Relaxed structures from a DFT study of an O vacancy near the interface of HfO2/SiO2 on Si(001)

They can include metastable forms and reference structures, such as a clean host or a free molecule. Learned potentials proposed many of the starting structures, and made any amorphous part.

A periodic cell (H4Hf33O129Si122), relaxed in r2SCAN:
288
Lattice="10.8885 0 0 0 10.8885 0 1.0762 -0.3654 37.9438" pbc="T T T"
O 2.885 2.718 0.137
O 8.352 8.099 0.191
Si 9.492 9.26 0.249
Si 4.063 3.846 0.275
Si 1.619 1.726 0.413
Si 2.037 7.044 0.361
Si 4.14 9.38 0.42
Si 7.23 6.962 0.491
Si 7.542 1.792 0.556
Si 9.217 3.574 0.601
Si 0.279 8.146 1.536
Si 2.861 0.046 1.614
Si 5.71 2.778 1.65
Si 8.52 0.015 1.706
Si 3.064 5.459 1.711
Si 5.671 8.19 1.748
Si 8.344 5.379 1.796
Si 0.137 2.761 1.856
Si 4.312 1.373 2.978
Si 9.825 6.79 2.998
Si 1.569 9.524 3.003
Si 1.603 4.153 3.073
Si 4.381 6.794 3.131
Si 7.077 9.569 3.05
Si 9.822 1.287 3.194
Si 6.966 4.096 3.164
Si 5.675 0.025 4.391
Si 2.974 2.736 4.384
Si 8.393 2.7 4.449
Si 0.26 5.488 4.446
Si 2.956 8.184 4.395
Si 8.45 8.164 4.377
Si 5.688 5.463 4.544
Si 0.3 10.834 4.501
Si 1.654 1.369 5.801
Si 7.029 1.357 5.797
Si 4.298 4.075 5.819
Si 9.783 4.087 5.787
Si 1.616 6.839 5.797
Si 7.106 6.833 5.817
Si 4.334 9.538 5.775
Si 9.783 9.494 5.811
Si 8.413 -0.007 7.136
Si 3.005 0.016 7.176
Si 0.267 2.728 7.152
Si 5.689 2.726 7.159
Si 8.446 5.447 7.181
Si 2.961 5.47 7.157
Si 0.258 8.155 7.182
Si 5.715 8.19 7.158
Si 9.771 1.36 8.5
Si 1.615 4.113 8.523
Si 7.054 4.081 8.521
Si 4.352 6.806 8.518
Si 1.628 9.523 8.52
Si 7.083 9.542 8.536
Si 4.372 1.373 8.551
Si 9.8 6.803 8.564
Si 5.753 0.022 9.909
Si 11.117 -0.025 9.851
Si 8.404 2.71 9.881
Si 3.021 2.786 9.867
Si 5.711 5.446 9.894
Si 11.155 5.444 9.925
Si 3.013 8.18 9.887
Si 8.425 8.168 9.914
Si 1.629 1.374 11.094
Si 9.732 4.087 11.241
Si 4.421 9.524 11.246
Si 7.088 1.367 11.328
Si 4.386 4.106 11.315
Si 1.655 6.821 11.258
Si 7.052 6.805 11.275
Si 9.772 9.531 11.296
Si 3.036 0.09 12.435
Si 11.129 2.653 12.449
Si 11.18 8.177 12.618
Si 8.398 -0.039 12.723
Si 5.751 2.744 12.719
Si 3.042 5.52 12.655
Si 8.391 5.454 12.654
Si 5.748 8.165 12.696
Si 1.595 4.035 13.729
Si 1.744 9.614 13.784
Si 9.865 1.321 13.945
Si 4.344 1.318 13.971
Si 9.812 6.818 13.984
Si 7.064 4.123 14.147
Si 4.33 6.899 14.14
Si 7.083 9.488 14.198
Si 2.691 2.532 15.105
Si 11.02 5.173 15.108
Si 0.635 0.196 15.198
Si 8.822 2.946 15.234
Si 3.361 8.784 15.257
Si 5.173 10.41 15.276
Si 5.918 5.785 15.483
Si 8.338 7.869 15.517
O 1.636 1.407 15.666
O 9.938 4.065 15.727
O 7.158 6.791 15.815
H 0.949 5.785 16.179
O 3.125 3.394 16.421
O 8.345 2.125 16.576
O 11.259 10.244 16.589
H 5.439 -0.046 16.679
O 2.586 8.69 16.731
O 5.254 5.571 16.969
O 8.996 8.115 17.017
Si 1.355 9.373 17.56
O 6.673 3.667 17.773
Si 7.967 2.729 18.026
Si 2.7 3.405 17.984
O 10.111 5.897 17.962
O 1.18 4.01 18.167
Si 9.899 7.486 18.221
O 11.336 8.22 18.24
Si 5.49 4.657 18.303
O 2.764 1.893 18.532
O 9.322 3.461 18.587
O 3.959 4.173 18.691
Si 10.592 4.513 18.678
O 1.983 10.284 18.737
O 7.395 1.621 19.033
Si 2.114 0.809 19.52
O 9.191 7.676 19.693
O 0.631 1.395 19.871
O 6.716 10.103 19.94
Si 7.572 0.567 20.239
O 10.718 4.842 20.246
O 9.187 0.333 20.29
Si 6.177 5.348 20.454
O 5.778 6.923 20.464
O 2.978 0.617 20.862
Si 10.402 1.121 20.984
Hf 5.832 8.796 21.12
O 7.642 5.172 21.236
Si 9.159 7.923 21.289
O 5.196 4.415 21.404
O 7.158 1.16 21.674
O 3.025 5.824 21.654
O 9.937 2.482 21.818
Hf 9.663 4.526 21.815
O 7.602 8.162 21.864
O 4.011 8.314 21.937
O 9.97 9.127 21.865
O 2.83 3.182 22.127
Si 3.783 4.472 22.144
O 1.394 7.841 22.061
O 11.055 0.373 22.266
O 9.499 6.622 22.255
Si 2.839 7.268 22.342
O 5.284 10.332 22.531
Hf 3.141 1.061 22.779
O 11.219 4.761 23.1
Hf 11.469 9.329 23.146
Hf 7.522 6.504 23.256
O 2.5 10.018 23.305
Hf 6.514 0.816 23.522
O 4.885 1.999 23.575
O 1.568 1.853 23.709
O 3.765 4.669 23.808
O 6.402 4.934 23.841
Hf 10.396 1.598 23.907
O 8.803 4.798 23.908
O 5.779 7.492 23.857
O 8.369 1.965 24.003
O 3.182 7.258 24.009
Hf 4.365 9.184 24.034
Hf 1.814 3.847 24.161
Hf 10.355 6.064 24.642
O 11.354 7.876 24.64
O 10.585 -0.215 24.706
O 8.571 7.374 24.724
O 6.191 10.083 24.843
O 3.704 0.352 25.038
Hf 7.451 3.562 25.008
Hf 4.985 5.909 24.973
O 10.959 3.071 25.249
O 1.296 5.513 25.391
O 6.533 1.63 25.536
Hf 4.495 2.19 25.727
O 2.678 3.033 25.878
O 5.532 3.996 25.947
Hf 2.084 7.334 25.963
O 3.67 8.767 25.975
O 6.607 6.283 26.324
O 3.673 6.019 26.469
O 9.728 6.009 26.538
O 8.573 9.746 26.471
Hf 8.238 7.559 26.745
Hf 6.79 10.625 26.713
O 1.429 0.774 26.827
O 1.233 9.126 26.837
Hf 10.48 10.43 26.768
O 7.943 3.749 26.896
Hf 2.99 10.458 26.872
O 9.892 1.452 27.037
Hf 0.897 2.709 27.142
O 4.644 0.877 27.349
O 6.456 8.819 27.546
Hf 6.449 4.9 27.883
O 1.875 6.899 28.037
O 9.928 7.932 27.99
O 7.228 1.113 28.165
O 10.343 3.916 28.173
O 2.196 3.796 28.298
Hf 8.83 2.492 28.368
O 4.858 3.651 28.467
Hf 3.318 5.487 28.467
O 7.982 6.161 28.512
Hf 9.918 5.86 28.709
O 5.169 6.389 28.823
O 2.742 9.7 28.832
O 10.58 10.331 28.85
Hf 11.676 8.508 28.949
Hf 5.561 1.851 29.2
O 0.898 1.868 29.337
O 7.259 3.461 29.397
Hf 5.728 8.328 29.377
O 5.365 10.479 29.661
O 3.688 1.493 29.893
O 11.02 6.939 30.09
Hf 2.335 2.977 30.18
O 9.245 1.871 30.257
O 2.859 5.123 30.359
O 7.341 8.197 30.362
Hf 3.548 10.347 30.503
Hf 10.87 0.489 30.566
O 9.51 4.651 30.729
O 4.366 8.462 30.876
O 0.906 9.358 30.858
O 5.829 2.48 31.234
Hf 7.899 3.24 31.385
O 1.908 0.85 31.602
O 1.037 3.681 31.641
Si 10.556 4.496 31.943
Si 7.685 8.404 31.927
O 3.493 3.39 32.045
O 7.051 4.922 32.078
Hf 11.142 7.864 32.119
O 2.372 7.21 32.25
O 9.15 7.848 32.184
O 9.861 0.084 32.261
O 7.44 9.952 32.303
Hf 2.493 5.183 32.447
Si 4.808 2.593 32.505
O 7.798 1.707 32.625
O 11.214 5.812 32.598
O 3.182 9.834 32.687
O 6.482 7.588 32.755
Si 8.391 0.243 32.914
O 4.223 1.12 32.887
O 4.706 5.943 32.941
Hf 4.034 7.951 32.947
Si 2.715 0.47 32.987
O 9.752 3.589 33.061
Si 6.357 5.936 33.094
O 5.423 3.305 33.839
O 11.18 8.704 33.916
O 1.907 0.771 34.319
O 2.419 5.199 34.411
O 8.254 0.061 34.539
O 7.171 5.835 34.508
Si 9.976 3.436 34.721
O 3.397 7.62 34.806
O 11.5 2.879 35.072
O 9.245 7.463 35.239
O 3.479 2.533 35.331
O 8.782 2.506 35.251
O 9.627 4.909 35.276
Si 1.948 1.95 35.445
Si 5.107 2.788 35.37
Si 2.43 6.451 35.434
Si 10.745 8.13 35.353
O 6.195 1.562 35.517
Si 8.474 6.055 35.471
Si 7.809 1.237 35.555
O 11.81 6.972 35.728
O 5.445 3.797 36.611
O 10.809 9.217 36.593
O 1.869 1.264 36.914
O 2.875 5.894 36.898
O 7.868 5.99 36.978
O 8.164 0.781 37.057
H 10.781 3.638 37.218
H 5.871 9.59 37.157
O 4.14 7.877 37.877

A periodic cell (H4Hf33O129Si122), relaxed in r2SCAN:
288
Lattice="10.8885 0 0 0 10.8885 0 1.0762 -0.3654 37.9438" pbc="T T T"
O 2.865 2.729 0.128
O 8.33 8.111 0.182
Si 9.472 9.269 0.243
Si 4.044 3.855 0.268
Si 1.6 1.736 0.404
Si 2.017 7.053 0.355
Si 4.118 9.39 0.415
Si 7.522 1.801 0.55
Si 7.21 6.972 0.483
Si 9.196 3.583 0.594
Si 0.258 8.154 1.53
Si 2.839 0.056 1.608
Si 5.689 2.786 1.642
Si 8.499 0.024 1.7
Si 3.043 5.468 1.705
Si 5.649 8.198 1.741
Si 0.116 2.77 1.847
Si 8.322 5.389 1.79
Si 4.288 1.383 2.973
Si 9.802 6.8 2.992
Si 1.545 9.534 2.997
Si 7.054 9.578 3.043
Si 1.58 4.163 3.066
Si 4.358 6.805 3.126
Si 9.799 1.298 3.189
Si 6.943 4.107 3.157
Si 5.651 0.034 4.385
Si 2.95 2.746 4.379
Si 8.369 2.711 4.443
Si 0.235 5.498 4.44
Si 2.932 8.194 4.389
Si 8.426 8.174 4.371
Si 5.664 5.472 4.539
Si 0.275 10.844 4.496
Si 1.629 1.38 5.797
Si 7.003 1.368 5.792
Si 4.272 4.085 5.815
Si 9.757 4.099 5.782
Si 7.082 6.844 5.812
Si 1.589 6.851 5.791
Si 4.309 9.549 5.77
Si 9.757 9.504 5.806
Si 8.386 0.005 7.13
Si 0.24 2.74 7.146
Si 2.979 0.027 7.173
Si 5.663 2.735 7.157
Si 2.933 5.48 7.152
Si 8.42 5.459 7.177
Si 0.231 8.167 7.179
Si 5.689 8.201 7.152
Si 9.743 1.372 8.493
Si 1.586 4.125 8.52
Si 7.027 4.093 8.518
Si 4.324 6.817 8.51
Si 1.6 9.536 8.517
Si 7.054 9.556 8.531
Si 4.343 1.384 8.551
Si 9.773 6.815 8.563
Si 11.089 -0.008 9.847
Si 5.724 0.032 9.911
Si 8.379 2.721 9.877
Si 2.989 2.798 9.865
Si 5.678 5.456 9.888
Si 11.126 5.455 9.926
Si 2.986 8.19 9.881
Si 8.395 8.184 9.909
Si 1.596 1.39 11.098
Si 9.706 4.093 11.241
Si 4.388 9.532 11.244
Si 7.06 1.384 11.325
Si 4.353 4.118 11.312
Si 1.631 6.833 11.256
Si 7.017 6.82 11.263
Si 9.741 9.551 11.289
Si 3.003 0.1 12.433
Si 11.102 2.668 12.466
Si 8.35 5.463 12.635
Si 11.153 8.197 12.604
Si 8.372 -0.018 12.723
Si 5.717 2.756 12.716
Si 3.012 5.53 12.659
Si 5.713 8.17 12.694
Si 1.573 4.049 13.751
Si 1.706 9.633 13.786
Si 9.778 6.828 13.945
Si 4.314 1.325 13.968
Si 9.828 1.343 13.964
Si 7.02 4.149 14.14
Si 4.298 6.905 14.152
Si 7.046 9.505 14.181
Si 2.679 2.544 15.123
Si 10.979 5.201 15.1
Si 0.608 0.219 15.212
Si 8.77 2.984 15.231
Si 3.317 8.788 15.255
Si 5.136 10.414 15.275
Si 5.886 5.802 15.514
Si 8.31 7.882 15.465
O 1.615 1.425 15.679
O 9.89 4.102 15.715
O 7.132 6.813 15.796
H 0.888 5.836 16.173
O 3.156 3.378 16.443
O 8.246 2.197 16.568
O 11.239 10.264 16.601
H 5.409 -0.04 16.676
O 2.53 8.662 16.721
O 9.004 8.127 16.942
O 5.272 5.616 17.03
Si 1.327 9.377 17.566
O 6.676 3.731 17.936
Si 2.701 3.425 18
O 10.089 5.917 17.995
Si 7.964 2.759 18.058
O 1.185 4.043 18.124
Si 9.848 7.511 18.191
O 11.281 8.256 18.267
Si 5.471 4.732 18.394
O 9.367 3.439 18.549
O 2.74 1.926 18.584
O 3.939 4.216 18.723
Si 10.601 4.521 18.675
O 2.015 10.285 18.712
O 7.437 1.574 19.002
Si 2.103 0.794 19.527
O 9.016 7.743 19.592
O 0.593 1.305 19.872
O 6.651 10.093 19.946
Si 7.537 0.552 20.238
O 10.777 4.798 20.246
O 9.14 0.261 20.369
Si 6.299 5.129 20.615
O 2.954 0.602 20.88
Si 10.39 1.041 21.011
O 7.78 4.555 20.994
O 6.285 6.659 21.232
Si 9.158 7.982 21.189
Hf 5.936 8.806 21.247
O 5.248 4.154 21.439
O 3.207 5.761 21.631
O 10.282 8.975 21.606
O 7.102 1.176 21.654
Hf 9.665 4.455 21.777
O 4.083 8.246 21.833
O 9.991 2.415 21.853
O 9.29 6.57 22.031
O 7.782 8.517 21.987
O 1.491 7.707 22.113
O 2.804 3.15 22.159
Si 3.846 4.372 22.174
O 11.035 0.292 22.299
Si 2.957 7.193 22.328
O 5.352 10.279 22.544
Hf 3.119 1.048 22.794
O 11.236 4.799 23.115
Hf 11.537 9.244 23.104
Hf 7.511 6.604 23.214
O 2.545 9.959 23.271
Hf 6.538 0.835 23.523
O 4.878 1.97 23.567
O 1.548 1.82 23.723
O 3.787 4.615 23.829
O 6.415 5.006 23.782
Hf 10.395 1.547 23.92
O 8.805 4.836 23.872
O 5.822 7.593 23.919
O 8.368 1.977 23.988
O 3.288 7.217 24.005
Hf 4.39 9.189 24.076
Hf 1.797 3.835 24.151
O 11.388 7.831 24.627
Hf 10.363 6.029 24.671
O 8.623 7.4 24.706
O 10.591 10.611 24.701
Hf 4.995 5.932 24.948
O 6.172 10.127 24.869
O 3.677 0.35 25.027
Hf 7.458 3.602 24.972
O 10.95 3.069 25.238
O 1.314 5.488 25.427
O 6.54 1.661 25.529
Hf 4.502 2.203 25.712
O 2.674 3.015 25.878
O 5.546 4.016 25.895
Hf 2.1 7.314 25.97
O 3.672 8.768 25.984
O 6.626 6.289 26.298
O 3.702 6.02 26.468
O 9.722 5.996 26.55
O 8.561 9.755 26.472
Hf 6.779 -0.25 26.731
Hf 8.246 7.573 26.724
O 1.415 0.77 26.822
O 1.238 9.118 26.83
Hf 10.477 10.417 26.758
O 7.949 3.759 26.867
Hf 2.98 10.466 26.869
O 9.883 1.446 27.017
Hf 0.897 2.71 27.132
O 4.649 0.878 27.329
O 6.455 8.817 27.537
Hf 6.459 4.912 27.855
O 1.891 6.898 28.033
O 9.934 7.938 27.969
O 7.226 1.127 28.168
O 10.344 3.919 28.167
Hf 8.83 2.499 28.348
O 2.196 3.792 28.296
O 4.864 3.651 28.413
Hf 3.328 5.475 28.459
O 7.977 6.174 28.504
Hf 9.91 5.863 28.707
O 5.177 6.384 28.817
O 2.734 9.712 28.83
O 10.577 10.328 28.844
Hf 11.678 8.511 28.943
Hf 5.558 1.869 29.184
O 0.89 1.868 29.325
O 7.258 3.475 29.376
Hf 5.73 8.323 29.366
O 5.367 10.482 29.64
O 3.688 1.503 29.877
O 11.017 6.944 30.08
O 9.24 1.881 30.24
Hf 2.322 2.973 30.178
O 2.871 5.115 30.353
O 7.342 8.203 30.353
Hf 3.557 10.356 30.492
Hf 10.862 0.491 30.555
O 9.503 4.663 30.719
O 4.366 8.468 30.864
O 0.897 9.363 30.852
O 5.818 2.502 31.216
Hf 7.893 3.25 31.367
O 1.906 0.86 31.587
O 1.026 3.692 31.631
Si 10.546 4.507 31.936
Si 7.679 8.411 31.92
O 3.476 3.388 32.047
O 7.046 4.93 32.065
Hf 11.135 7.873 32.114
O 9.851 0.094 32.25
O 2.367 7.214 32.236
O 9.144 7.854 32.18
O 7.431 9.959 32.294
Hf 2.485 5.188 32.439
Si 4.801 2.601 32.495
O 7.785 1.715 32.605
O 11.207 5.821 32.592
O 6.475 7.595 32.744
O 3.177 9.84 32.674
Si 8.38 0.253 32.901
O 4.225 1.121 32.867
O 4.7 5.948 32.929
Hf 4.028 7.956 32.936
Si 2.713 0.478 32.973
O 9.741 3.598 33.051
Si 6.35 5.941 33.083
O 5.416 3.312 33.829
O 11.172 8.715 33.909
O 1.902 0.78 34.303
O 2.412 5.207 34.402
O 8.243 0.074 34.527
O 7.163 5.841 34.497
Si 9.964 3.444 34.711
O 3.389 7.626 34.794
O 11.489 2.885 35.059
O 8.769 2.517 35.24
O 9.235 7.471 35.229
O 3.468 2.541 35.318
O 9.618 4.918 35.267
Si 10.734 8.139 35.346
Si 1.938 1.957 35.431
Si 5.096 2.797 35.361
Si 2.421 6.46 35.424
Si 7.797 1.247 35.546
O 6.183 1.571 35.509
Si 8.464 6.063 35.462
O 11.801 6.982 35.717
O 5.429 3.805 36.603
O 10.795 9.225 36.587
O 1.855 1.272 36.901
O 2.862 5.902 36.889
O 8.152 0.791 37.047
O 7.854 5.998 36.968
H 10.759 3.646 37.21
H 5.849 9.601 37.152
O 4.117 7.889 37.87

A periodic cell (H4Hf33O129Si122, charge +2), relaxed in r2SCAN:
288
Lattice="10.8885 0 0 0 10.8885 0 1.0762 -0.3654 37.9438" pbc="T T T"
O 2.87 2.743 0.1
Si 4.049 3.869 0.248
O 8.339 8.117 0.166
Si 9.479 9.277 0.24
Si 1.612 1.743 0.389
Si 2.028 7.062 0.352
Si 4.126 9.397 0.379
Si 7.536 1.811 0.536
Si 7.224 6.975 0.476
Si 9.211 3.594 0.568
Si 0.27 8.169 1.517
Si 2.856 0.067 1.58
Si 5.701 2.804 1.616
Si 8.513 0.04 1.69
Si 3.061 5.482 1.693
Si 5.66 8.216 1.712
Si 0.131 2.788 1.826
Si 8.344 5.399 1.772
Si 4.301 1.4 2.941
Si 1.593 4.182 3.046
Si 9.817 6.816 2.972
Si 1.56 9.555 2.973
Si 7.061 9.596 3.019
Si 6.956 4.124 3.13
Si 4.374 6.827 3.102
Si 9.814 1.32 3.17
Si 2.97 2.766 4.348
Si 8.44 8.196 4.341
Si 5.663 0.059 4.356
Si 8.382 2.736 4.417
Si 0.252 5.521 4.418
Si 2.947 8.218 4.36
Si 0.295 -0.021 4.471
Si 5.685 5.498 4.508
Si 4.321 9.577 5.738
Si 1.645 1.41 5.766
Si 7.013 1.397 5.76
Si 4.297 4.109 5.778
Si 9.768 4.127 5.752
Si 1.606 6.879 5.762
Si 7.097 6.87 5.78
Si 9.77 9.529 5.772
Si 8.4 0.037 7.088
Si 2.998 0.062 7.137
Si 0.252 2.768 7.111
Si 5.692 2.776 7.131
Si 2.953 5.501 7.105
Si 8.436 5.493 7.145
Si 0.248 8.199 7.147
Si 5.703 8.229 7.112
Si 4.356 1.431 8.508
Si 9.75 1.404 8.455
Si 7.064 4.128 8.502
Si 1.601 4.159 8.472
Si 4.343 6.833 8.457
Si 9.787 6.849 8.526
Si 1.613 9.581 8.478
Si 7.068 9.592 8.481
Si 11.093 0.036 9.811
Si 5.75 0.087 9.848
Si 2.993 2.837 9.826
Si 3 8.212 9.805
Si 8.43 2.764 9.868
Si 5.697 5.49 9.852
Si 11.145 5.485 9.879
Si 8.411 8.231 9.859
Si 1.578 1.446 11.069
Si 4.406 9.562 11.131
Si 1.64 6.878 11.19
Si 7.048 6.864 11.205
Si 7.073 1.436 11.283
Si 9.783 4.124 11.25
Si 4.353 4.155 11.263
Si 9.752 9.599 11.255
Si 2.983 0.091 12.303
Si 11.22 2.747 12.554
Si 8.394 5.509 12.567
Si 3.014 5.593 12.588
Si 11.129 8.2 12.555
Si 5.748 8.267 12.586
Si 8.395 0.04 12.689
Si 5.687 2.77 12.664
Si 1.746 9.62 13.714
Si 4.272 1.235 13.842
Si 1.714 4.138 13.872
Si 9.798 6.84 13.942
Si 9.789 1.475 13.999
Si 7.014 4.218 14.005
Si 4.31 7.02 13.984
Si 7.065 9.562 14.125
Si 11.282 0.019 15.046
Si 3.127 2.756 15.166
Si 10.979 5.224 15.156
Si 3.344 8.816 15.228
Si 5.153 10.436 15.229
Si 8.646 3.097 15.275
Si 5.905 5.926 15.268
Si 8.31 7.952 15.415
O 9.824 4.16 15.733
O 7.127 6.889 15.745
O 4.515 3.288 15.897
H 0.817 5.868 16.273
O 2.118 2.389 16.429
H 5.392 0.06 16.609
O 7.922 2.403 16.57
O 0.496 10.465 16.595
O 5.159 5.646 16.706
O 2.521 8.682 16.68
O 8.96 8.274 16.901
Si 4.784 4.176 17.238
Si 1.377 9.429 17.562
Si 2.1 3.151 17.887
O 3.339 4.22 17.99
O 9.954 6.039 17.969
Si 7.517 2.861 18.079
O 6.084 3.65 18.057
O 0.636 3.822 18.055
Si 9.77 7.637 18.164
O 11.22 8.375 18.2
O 8.81 3.727 18.563
Si 10.2 4.577 18.644
O 2.088 10.306 18.708
O 7.244 1.577 19.006
O 2.519 2.042 18.966
O 8.963 7.856 19.585
Si 1.991 0.711 19.693
O 11.305 1.03 19.934
O 6.515 10.092 20.032
O 10.526 4.808 20.202
Si 7.333 0.606 20.292
O 8.923 0.31 20.519
O 2.815 0.482 21.045
Si 10.244 0.987 21.121
Si 9.112 7.992 21.192
O 5.04 4.093 21.343
O 7.739 4.249 21.325
Hf 5.875 8.736 21.296
O 6.326 6.547 21.36
O 3.028 5.727 21.603
O 10.249 8.956 21.635
O 6.859 1.263 21.681
Si 6.361 4.953 21.684
O 4.026 8.169 21.764
O 10.021 2.418 21.932
Hf 9.675 4.45 21.874
O 9.197 6.565 22.025
Si 3.651 4.335 22.129
O 1.428 7.711 22.149
O 7.753 8.527 22.056
O 2.654 3.09 22.21
Si 2.885 7.171 22.319
O 10.877 0.247 22.423
O 5.297 10.221 22.597
Hf 3.086 1.011 22.931
O 11.208 4.801 23.208
Hf 11.482 9.223 23.169
O 6.37 5.04 23.394
Hf 7.603 6.819 23.419
O 2.502 9.912 23.386
Hf 6.451 0.823 23.568
O 4.83 1.972 23.646
O 1.495 1.75 23.835
O 3.721 4.623 23.772
Hf 10.356 1.5 24.034
O 8.326 1.969 23.996
O 8.739 4.956 24.015
O 3.276 7.198 23.997
O 5.795 7.613 23.961
Hf 1.774 3.775 24.224
Hf 4.357 9.184 24.151
O 11.429 7.78 24.681
Hf 10.4 5.994 24.805
O 8.776 7.54 24.819
O 10.561 10.551 24.785
Hf 4.94 5.892 24.878
O 6.161 10.08 24.906
Hf 7.478 3.578 24.953
O 3.683 0.343 25.109
O 10.923 3.089 25.3
O 1.355 5.449 25.517
O 6.529 1.607 25.597
O 5.576 4.017 25.642
Hf 4.547 2.196 25.941
O 2.688 2.985 25.907
Hf 2.111 7.307 25.989
O 3.668 8.726 26.044
O 6.737 6.154 26.096
O 3.764 5.996 26.453
O 8.545 9.722 26.573
O 9.747 5.969 26.652
O 7.962 3.675 26.833
Hf 8.26 7.572 26.825
Hf 10.452 10.393 26.83
Hf 6.719 10.564 26.781
O 1.416 0.747 26.869
O 1.209 9.075 26.884
Hf 2.954 10.414 26.929
O 9.892 1.433 27.017
Hf 0.902 2.681 27.189
O 4.721 0.639 27.395
O 6.449 8.678 27.546
Hf 6.464 4.822 27.754
O 5.016 3.246 27.969
O 1.919 6.898 28.062
O 9.884 7.903 28.084
O 7.298 1.019 28.207
O 10.348 3.89 28.215
O 2.273 3.732 28.318
Hf 8.834 2.448 28.38
Hf 3.26 5.481 28.47
O 7.91 6.114 28.476
Hf 9.862 5.807 28.8
O 5.182 6.209 28.776
O 2.706 9.676 28.887
O 10.564 10.306 28.897
Hf 11.655 8.482 29.006
Hf 5.624 1.716 29.205
O 0.888 1.842 29.337
O 7.232 3.438 29.35
Hf 5.736 8.182 29.387
O 5.426 10.382 29.683
O 3.718 1.442 29.856
O 11.055 6.866 30.103
Hf 2.34 2.901 30.216
O 9.242 1.875 30.267
O 2.962 5.03 30.362
O 7.339 8.092 30.378
Hf 3.606 10.296 30.515
Hf 10.865 0.463 30.608
O 9.476 4.661 30.726
O 4.349 8.364 30.833
O 11.729 9.321 30.9
O 5.788 2.509 31.192
Hf 7.867 3.226 31.382
O 1.923 0.826 31.584
O 1.01 3.679 31.599
Si 10.528 4.476 31.939
Si 7.674 8.353 31.944
O 3.436 3.307 32.097
O 7.038 4.91 32.065
O 2.362 7.158 32.24
O 9.138 7.794 32.2
Hf 11.129 7.822 32.168
O 9.832 0.094 32.277
O 7.435 9.911 32.269
Si 4.799 2.557 32.502
Hf 2.476 5.138 32.466
O 7.727 1.669 32.579
O 11.194 5.77 32.626
O 3.19 9.79 32.648
O 4.258 1.052 32.836
O 6.454 7.56 32.768
Si 8.347 0.221 32.906
O 4.691 5.896 32.944
Si 2.735 0.433 32.972
O 9.715 3.547 33.026
Hf 4.026 7.897 32.955
Si 6.342 5.9 33.105
O 5.427 3.274 33.819
O 11.173 8.699 33.924
O 1.925 0.736 34.297
O 2.404 5.176 34.414
O 8.192 0.04 34.523
O 7.164 5.802 34.505
Si 9.954 3.402 34.697
O 3.377 7.592 34.793
O 11.482 2.84 35.018
O 8.753 2.478 35.213
O 9.618 4.882 35.241
O 9.237 7.442 35.221
O 3.464 2.524 35.287
Si 1.938 1.929 35.417
Si 5.091 2.782 35.362
Si 2.41 6.43 35.441
Si 10.729 8.121 35.363
O 6.166 1.55 35.524
Si 8.472 6.031 35.464
Si 7.777 1.218 35.552
O 11.792 6.956 35.72
O 5.426 3.815 36.578
O 10.8 9.222 36.579
O 1.859 1.262 36.889
O 2.862 5.886 36.899
O 8.158 0.773 37.045
O 7.873 5.974 36.969
H 5.85 9.603 37.111
H 10.772 3.655 37.182
O 4.122 7.893 37.841
